Relaxed structures: AlAs0.5P0.5/In0.4375Ga0.5625As0.1875P0.8125 on AlAs0.5P0.5(001)

Each layer is strained to the substrate's lattice, and an alloy is one quasirandom cell.

Bulk In0.4375Ga0.5625As0.1875P0.8125, strained in its (001) plane (3 As, 9 Ga, 7 In and 13 P atoms), relaxed in r2SCAN+rVV10:
32
Lattice="7.8687 0 0 0 7.8687 0 0 0 11.5416" pbc="T T T"
Ga 4.01 7.812 0.726
In 7.797 7.815 0.722
In 3.96 3.996 0.764
In 7.835 4.008 0.764
As 2.069 7.761 2.158
P 1.963 4.046 2.284
P 5.796 7.847 2.261
P 5.897 3.94 2.373
Ga 5.869 5.924 3.642
Ga 5.861 1.931 3.651
In 1.996 1.968 3.69
Ga 1.999 5.901 3.691
P 7.852 5.995 4.936
P 3.955 5.899 5.044
P 7.751 1.862 5.059
P 4.044 1.973 5.167
Ga 4.004 3.983 6.445
In 7.815 3.973 6.443
Ga 3.993 7.825 6.429
Ga 7.801 7.815 6.416
As 1.962 7.786 7.79
P 5.899 7.763 7.817
As 2.078 4.017 7.912
P 5.798 4.036 7.93
In 5.865 1.937 9.309
Ga 5.872 5.931 9.298
In 2.007 1.924 9.409
Ga 2.003 5.944 9.379
P 7.84 5.902 10.619
P 3.974 6.003 10.738
P 7.84 1.988 10.839
P 3.97 1.87 10.958

A superlattice of the two layers (24 Al, 18 As, 13 Ga, 11 In and 30 P atoms), relaxed in r2SCAN:
96
Lattice="7.8687 0 0 0 7.8687 0 0 0 33.9939" pbc="T T T"
Al 3.921 3.94 0.689
Al 0.006 3.951 0.669
Al 7.847 7.846 0.657
Al 3.946 7.855 0.655
P 1.962 3.938 2.031
As 5.9 3.958 2.103
As 5.894 7.84 2.105
As 1.966 7.861 2.063
Al 1.965 2.02 3.425
Al 5.901 1.966 3.493
Al 2 5.846 3.454
Al 5.862 5.897 3.556
As 0.02 1.983 4.893
As 3.912 1.982 4.889
As 0.026 5.885 4.897
P 3.902 5.884 4.881
Al 3.881 7.819 6.25
Al 0.006 3.936 6.344
Al 3.927 3.982 6.294
Al 0.054 7.868 6.3
P 5.886 3.952 7.65
P 1.982 3.949 7.657
P 1.983 7.855 7.663
As 5.889 7.855 7.654
Al 2.013 1.973 8.969
Al 5.859 2.019 9.014
Al 1.97 5.897 9.015
Al 5.904 5.853 9.059
As 0.02 1.993 10.381
P 3.918 1.986 10.364
P 0.02 5.879 10.381
P 3.92 5.888 10.367
Al 3.932 0.003 11.672
Al 3.882 3.938 11.723
Al 0.009 7.824 11.727
Al 0.062 3.984 11.807
As 5.87 3.948 13.129
As 1.991 7.857 13.135
As 5.886 7.863 13.116
P 2.011 3.956 13.177
Al 1.996 1.997 14.522
Al 5.888 1.969 14.538
Al 2.049 5.883 14.576
Al 5.837 5.909 14.562
As 0.008 1.997 15.901
As 7.862 5.883 15.873
As 3.941 1.902 15.99
P 3.96 5.972 15.982
Ga 3.992 7.823 17.449
In 3.954 3.981 17.537
In 7.814 7.861 17.509
In 7.846 3.955 17.577
As 2.086 7.783 18.928
P 5.78 0.002 18.997
P 5.886 3.921 19.144
P 1.977 4.029 19.075
Ga 5.847 1.925 20.427
Ga 2.002 5.907 20.447
Ga 5.865 5.933 20.381
In 2.005 1.965 20.485
P 7.847 5.999 21.682
P 7.745 1.859 21.822
P 3.958 5.903 21.796
P 4.048 1.97 21.951
Ga 4.005 3.99 23.203
In 7.815 3.977 23.197
Ga 3.993 7.818 23.195
Ga 7.796 7.811 23.172
As 1.959 7.782 24.542
P 5.898 7.759 24.573
As 2.079 4.016 24.668
P 5.798 4.038 24.685
In 5.861 1.933 26.058
Ga 2.003 5.946 26.13
Ga 5.869 5.932 26.05
In 2.009 1.919 26.164
P 7.837 5.905 27.357
P 3.976 6.011 27.49
P 7.836 1.984 27.584
P 3.973 1.856 27.716
In 3.963 3.996 29.036
In 7.828 4.014 29.032
Ga 4.016 7.805 29.044
In 7.787 7.809 29.004
As 2.049 7.742 30.446
P 1.959 4.055 30.531
P 5.897 3.95 30.642
P 5.817 7.837 30.581
In 1.967 1.98 31.923
Ga 5.881 1.956 31.928
Ga 1.977 5.877 31.974
Ga 5.879 5.899 31.962
P 3.929 5.887 33.326
P 7.863 5.903 33.293
P 4.021 1.973 33.377
P 7.765 1.96 33.362
